Relaxed structures: P21/m Y2S3(10-1) on Fd-3m Si(100)

1 cell of Y2S3(10-1) on 5 of Si(100), with [010] along [011]; the film is strained by +1.5% and −4.3% in the plane and +0.9% along its normal. The learned potential PET-MAD placed the film on the substrate, for up to three pairs of terminations. DFT then relaxed up to 6 Å on each side of the interface, with the rest of the substrate held and the rest of the film rigid, and the same atoms of each slab alone.

The interface (10 H, 36 S, 85 Si and 24 Y atoms), relaxed in r2SCAN+rVV10:
155
Lattice="3.8403 0 0 0 19.2015 0 0 0 57.6" pbc="T T F"
H 1.923 1.659 6.848
H 1.923 5.5 6.848
H 1.923 9.34 6.848
H 1.923 13.18 6.848
H 1.923 17.021 6.848
H 1.915 3.691 7.998
H 1.915 7.531 7.998
H 1.915 11.371 7.998
H 1.915 15.211 7.998
H 1.915 19.052 7.998
Si 1.92 2.223 8.222
Si 1.92 6.063 8.222
Si 1.92 9.904 8.222
Si 1.92 13.744 8.222
Si 1.92 17.584 8.222
Si 3.839 1.895 9.513
Si 3.839 5.736 9.513
Si 3.839 9.576 9.513
Si 3.839 13.416 9.513
Si 3.839 17.257 9.513
Si 0 3.818 10.87
Si 0 7.658 10.87
Si 0 11.498 10.87
Si 0 15.339 10.87
Si 0 19.179 10.87
Si 1.92 0.002 12.226
Si 1.92 3.842 12.226
Si 1.92 7.683 12.226
Si 1.92 11.523 12.226
Si 1.92 15.363 12.226
Si 1.92 1.92 13.58
Si 1.92 5.76 13.58
Si 1.92 9.601 13.58
Si 1.92 13.441 13.58
Si 1.92 17.281 13.58
Si 0 1.92 14.938
Si 0 5.76 14.938
Si 0 9.601 14.938
Si 0 13.441 14.938
Si 0 17.281 14.938
Si 0 0 16.296
Si 0 3.84 16.296
Si 0 7.681 16.296
Si 0 11.521 16.296
Si 0 15.361 16.296
Si 1.92 0 17.654
Si 1.92 3.84 17.654
Si 1.92 7.681 17.654
Si 1.92 11.521 17.654
Si 1.92 15.361 17.654
Si 1.92 1.92 19.011
Si 1.92 5.76 19.011
Si 1.92 9.601 19.011
Si 1.92 13.441 19.011
Si 1.92 17.281 19.011
Si 0 1.92 20.369
Si 0 5.76 20.369
Si 0 9.601 20.369
Si 0 13.441 20.369
Si 0 17.281 20.369
Si 0 0 21.727
Si 0 3.84 21.727
Si 0 7.681 21.727
Si 0 11.521 21.727
Si 0 15.361 21.727
Si 1.92 0 23.085
Si 1.92 3.84 23.085
Si 1.92 7.681 23.085
Si 1.92 11.521 23.085
Si 1.92 15.361 23.085
Si 1.92 1.92 24.442
Si 1.92 5.76 24.442
Si 1.92 9.601 24.442
Si 1.92 13.441 24.442
Si 1.92 17.281 24.442
Si 0.002 1.923 25.844
Si 0.001 5.715 25.812
Si 0.001 9.547 25.778
Si 3.838 13.507 25.78
Si 0.002 17.309 25.83
Si 0.001 11.532 26.988
Si 3.83 0.006 27.242
Si 0.011 3.84 27.247
Si 0.01 7.628 27.165
Si 0 15.394 27.218
Si 1.921 11.465 28.315
Si 1.932 7.65 28.542
Si 1.921 0.07 28.642
Si 1.934 3.717 28.636
Si 1.924 15.538 28.64
Si 1.906 13.392 29.6
Si 1.94 9.645 29.717
Si 1.94 5.723 29.932
Si 1.237 17.398 29.922
Si 1.736 1.904 30.146
S 0.027 5.739 31.068
Y 0.025 10.536 31.738
S 1.948 12.771 31.711
Y 1.959 6.24 33.029
S 1.951 9.102 32.976
S 2.008 16.007 33.134
Y 0.071 14.124 33.433
S 0.071 0.921 33.926
Y 0.084 17.596 34.464
S 0.049 7.036 34.8
S 1.999 12.406 34.752
S 1.983 4.231 35.02
Y 1.978 8.85 35.629
Y 1.991 1.578 35.668
S 0.076 15.229 36.206
S 2.002 18.109 36.218
Y 0.075 12.544 36.637
Y 0.065 4.993 36.783
S 0.06 9.948 37.163
S 0.07 2.243 37.593
S 1.991 7.006 37.571
Y 1.992 16.098 38.01
S 1.991 13.162 38.421
Y 0.07 7.992 39.309
S 1.99 18.572 39.338
S 0.07 5.005 39.583
Y 0.069 1.049 40.074
S 0.071 15.802 40.132
Y 0.07 13.046 40.421
S 0.071 10.425 40.598
S 1.991 7.707 41.195
Y 1.99 5.085 41.368
S 1.989 2.331 41.661
Y 1.99 17.085 41.719
S 1.99 13.127 42.21
S 0.068 18.765 42.45
Y 1.99 10.142 42.486
S 0.069 4.975 43.371
Y 0.069 2.039 43.783
S 0.071 11.132 44.223
S 1.992 15.896 44.201
S 1.994 8.235 44.598
Y 1.99 13.136 45.005
Y 1.989 5.571 45.271
S 1.989 2.901 45.438
S 0.073 0.128 45.666
Y 0.072 9.155 46.125
Y 0.071 16.628 46.148
S 0.07 13.924 46.794
S 0.07 6.207 47.004
S 1.992 11.038 46.967
Y 1.991 0.826 47.281
S 1.992 17.432 47.846
Y 0.072 11.828 48.745
S 0.074 8.987 48.845
S 1.996 2.978 49.002
Y 0.074 4.824 49.339
Y 1.991 8.823 50.46
S 1.994 11.504 50.617
S 1.995 6.218 50.731

The strained slab of P21/m Y2S3(10-1) alone (36 S and 24 Y atoms), relaxed in r2SCAN+rVV10:
60
Lattice="3.8403 0 0 0 19.2015 0 0 0 33.6" pbc="T T F"
S 0.105 5.343 7.108
S 0.106 12.847 7.159
Y 2.026 11.269 8.123
Y 2.025 5.618 8.69
S 2.026 16.249 8.818
S 0.106 9.82 9.22
Y 0.106 14.445 9.209
S 0.105 1.006 9.729
Y 0.106 17.73 10.268
S 2.026 12.745 10.392
S 0.105 6.915 10.464
S 2.025 4.144 10.96
Y 2.025 8.731 11.154
Y 2.025 1.587 11.527
S 0.106 15.268 12.009
S 2.026 18.13 12.018
Y 0.106 12.507 12.366
Y 0.105 5.037 12.581
S 0.105 9.929 12.816
S 2.026 7.031 13.335
S 0.105 2.267 13.357
Y 2.027 16.122 13.774
S 2.026 13.187 14.185
Y 0.105 8.017 15.072
S 2.025 18.596 15.101
S 0.105 5.029 15.346
Y 0.103 1.074 15.837
S 0.106 15.826 15.896
Y 0.105 13.071 16.185
S 0.105 10.45 16.362
S 2.026 7.731 16.958
Y 2.025 5.109 17.132
S 2.024 2.355 17.425
Y 2.025 17.11 17.483
S 2.025 13.151 17.974
Y 2.025 10.166 18.25
S 0.103 18.789 18.213
S 0.104 4.999 19.134
Y 0.104 2.063 19.547
S 0.106 11.156 19.986
S 2.027 15.92 19.964
S 2.029 8.259 20.362
Y 2.025 13.16 20.769
Y 2.024 5.595 21.035
S 2.024 2.926 21.202
S 0.108 0.152 21.43
Y 0.107 9.18 21.889
Y 0.106 16.652 21.912
S 0.105 13.949 22.558
S 2.027 11.062 22.731
S 0.105 6.231 22.768
Y 2.026 0.851 23.045
S 2.027 17.456 23.609
Y 0.107 11.852 24.509
S 0.109 9.012 24.608
S 2.031 3.002 24.766
Y 0.109 4.848 25.103
Y 2.026 8.848 26.224
S 2.029 11.528 26.381
S 2.03 6.242 26.494

The interface (10 H, 36 S, 85 Si and 24 Y atoms), relaxed in r2SCAN+rVV10:
155
Lattice="3.8403 0 0 0 19.2015 0 0 0 60.48" pbc="T T F"
H 1.923 1.659 7.523
H 1.923 5.5 7.523
H 1.923 9.34 7.523
H 1.923 13.18 7.523
H 1.923 17.021 7.523
H 1.915 3.691 8.673
H 1.915 7.531 8.673
H 1.915 11.371 8.673
H 1.915 15.211 8.673
H 1.915 19.052 8.673
Si 1.92 2.223 8.897
Si 1.92 6.063 8.897
Si 1.92 9.904 8.897
Si 1.92 13.744 8.897
Si 1.92 17.584 8.897
Si 3.839 1.895 10.188
Si 3.839 5.736 10.188
Si 3.839 9.576 10.188
Si 3.839 13.416 10.188
Si 3.839 17.257 10.188
Si 0 3.818 11.544
Si 0 7.658 11.544
Si 0 11.498 11.544
Si 0 15.339 11.544
Si 0 19.179 11.544
Si 1.92 0.002 12.9
Si 1.92 3.842 12.9
Si 1.92 7.683 12.9
Si 1.92 11.523 12.9
Si 1.92 15.363 12.9
Si 1.92 1.92 14.255
Si 1.92 5.76 14.255
Si 1.92 9.601 14.255
Si 1.92 13.441 14.255
Si 1.92 17.281 14.255
Si 0 1.92 15.613
Si 0 5.76 15.613
Si 0 9.601 15.613
Si 0 13.441 15.613
Si 0 17.281 15.613
Si 0 0 16.971
Si 0 3.84 16.971
Si 0 7.681 16.971
Si 0 11.521 16.971
Si 0 15.361 16.971
Si 1.92 0 18.328
Si 1.92 3.84 18.328
Si 1.92 7.681 18.328
Si 1.92 11.521 18.328
Si 1.92 15.361 18.328
Si 1.92 1.92 19.686
Si 1.92 5.76 19.686
Si 1.92 9.601 19.686
Si 1.92 13.441 19.686
Si 1.92 17.281 19.686
Si 0 1.92 21.044
Si 0 5.76 21.044
Si 0 9.601 21.044
Si 0 13.441 21.044
Si 0 17.281 21.044
Si 0 0 22.402
Si 0 3.84 22.402
Si 0 7.681 22.402
Si 0 11.521 22.402
Si 0 15.361 22.402
Si 1.92 0 23.759
Si 1.92 3.84 23.759
Si 1.92 7.681 23.759
Si 1.92 11.521 23.759
Si 1.92 15.361 23.759
Si 1.92 1.92 25.117
Si 1.92 5.76 25.117
Si 1.92 9.601 25.117
Si 1.92 13.441 25.117
Si 1.92 17.281 25.117
Si 0.001 1.979 26.5
Si 3.84 5.761 26.516
Si 3.839 9.558 26.484
Si 0 13.396 26.458
Si 0 17.308 26.457
Si 3.839 15.355 27.734
Si 0.002 0.035 27.819
Si 0.005 11.478 27.827
Si 3.84 3.862 27.944
Si 0.013 7.673 27.917
Si 1.918 15.216 29.064
Si 1.922 0.064 29.199
Si 1.915 11.404 29.211
Si 1.923 7.629 29.323
Si 1.919 4.073 29.355
Si 1.922 17.207 30.28
Si 1.877 2.009 30.494
Si 2.629 9.555 30.511
Si 1.947 13.368 30.481
Si 1.986 5.842 30.909
S 0.002 17.04 31.387
Y 0.014 14.264 32.61
S 1.912 1.696 32.739
Y 1.92 18.023 33.122
S 1.934 15.505 33.98
S 0.003 12.318 34.241
Y 3.836 2.28 34.671
S 3.837 18.643 34.967
S 3.833 4.775 35.75
Y 1.922 13.285 35.839
S 1.913 9.181 36.156
S 1.914 1.865 36.655
Y 1.912 6.478 36.692
Y 1.914 18.271 36.987
S 1.913 15.64 37.205
S 3.84 12.74 37.722
Y 3.833 10.022 37.803
Y 3.832 3.078 38.313
S 3.832 7.368 38.409
S 3.833 18.26 38.772
S 1.912 4.696 39.011
Y 3.834 15.275 39.047
S 1.912 10.108 39.931
Y 1.912 7.172 40.344
S 3.835 1.827 40.762
S 1.914 16.265 40.784
S 3.837 13.368 41.159
Y 3.832 18.196 41.534
Y 3.832 10.761 41.865
S 3.832 8.035 41.996
S 1.916 5.273 42.344
Y 1.914 2.547 42.476
Y 1.915 14.314 42.805
S 1.912 19.142 43.182
S 1.913 11.482 43.578
S 3.834 16.246 43.556
Y 3.835 6.136 43.995
S 3.834 3.2 44.406
S 3.833 8.61 45.322
Y 1.913 17.232 45.293
S 1.913 14.245 45.567
S 1.913 5.917 45.899
Y 1.912 10.24 45.991
Y 1.913 3.272 46.547
S 1.913 0.581 46.888
S 3.834 16.9 47.118
Y 3.833 14.23 47.382
Y 3.833 6.851 47.612
S 3.833 11.449 47.552
S 3.834 4.132 48.186
S 1.913 8.486 48.56
Y 3.833 19.121 48.71
S 1.912 13.806 49.371
Y 1.912 11.018 49.636
S 3.832 16.662 50.258
S 1.912 0.533 50.541
S 3.831 11.405 51.389
Y 3.831 14.086 51.409
Y 1.909 17.442 51.71
S 1.911 15.094 52.964

The strained slab of P21/m Y2S3(10-1) alone (36 S and 24 Y atoms), relaxed in r2SCAN+rVV10:
60
Lattice="3.8403 0 0 0 19.2015 0 0 0 35.84" pbc="T T F"
S 3.785 17.381 7.124
Y 3.784 15.026 8.369
S 1.865 1.873 8.705
Y 1.865 18.386 8.677
S 3.785 12.741 9.558
S 1.864 15.813 9.829
Y 3.785 2.245 10.463
S 3.786 18.657 10.717
Y 1.865 13.363 11.394
S 3.786 4.789 11.524
S 1.866 9.165 11.893
S 1.865 1.834 12.536
Y 1.865 6.439 12.473
Y 1.866 18.266 12.711
S 1.867 15.599 12.965
S 3.786 12.71 13.219
Y 3.786 10.007 13.54
Y 3.785 3.059 14.097
S 3.786 7.369 14.173
S 3.787 18.244 14.521
S 1.865 4.681 14.76
Y 3.787 15.259 14.796
S 1.866 10.093 15.681
Y 1.866 7.156 16.094
S 3.788 1.812 16.511
S 1.867 16.25 16.533
S 3.79 13.353 16.909
Y 3.785 18.181 17.283
Y 3.786 10.745 17.614
S 3.786 8.02 17.746
S 1.869 5.258 18.093
Y 1.867 2.531 18.225
Y 1.869 14.298 18.554
S 1.865 19.126 18.931
S 1.867 11.467 19.327
S 3.787 16.23 19.305
Y 3.788 6.12 19.744
S 3.788 3.185 20.155
Y 1.867 17.216 21.043
S 3.787 8.595 21.072
S 1.866 14.229 21.317
S 1.867 5.901 21.649
Y 1.866 10.225 21.74
Y 1.867 3.257 22.296
S 1.866 0.566 22.637
S 3.788 16.884 22.867
Y 3.787 14.214 23.132
S 3.786 11.434 23.301
Y 3.787 6.835 23.362
S 3.788 4.117 23.935
S 1.866 8.47 24.31
Y 3.786 19.106 24.46
S 1.865 13.791 25.12
Y 1.865 11.002 25.386
S 3.785 16.647 26.007
S 1.865 0.518 26.29
S 3.785 11.39 27.138
Y 3.784 14.071 27.159
Y 1.862 17.427 27.459
S 1.865 15.078 28.713
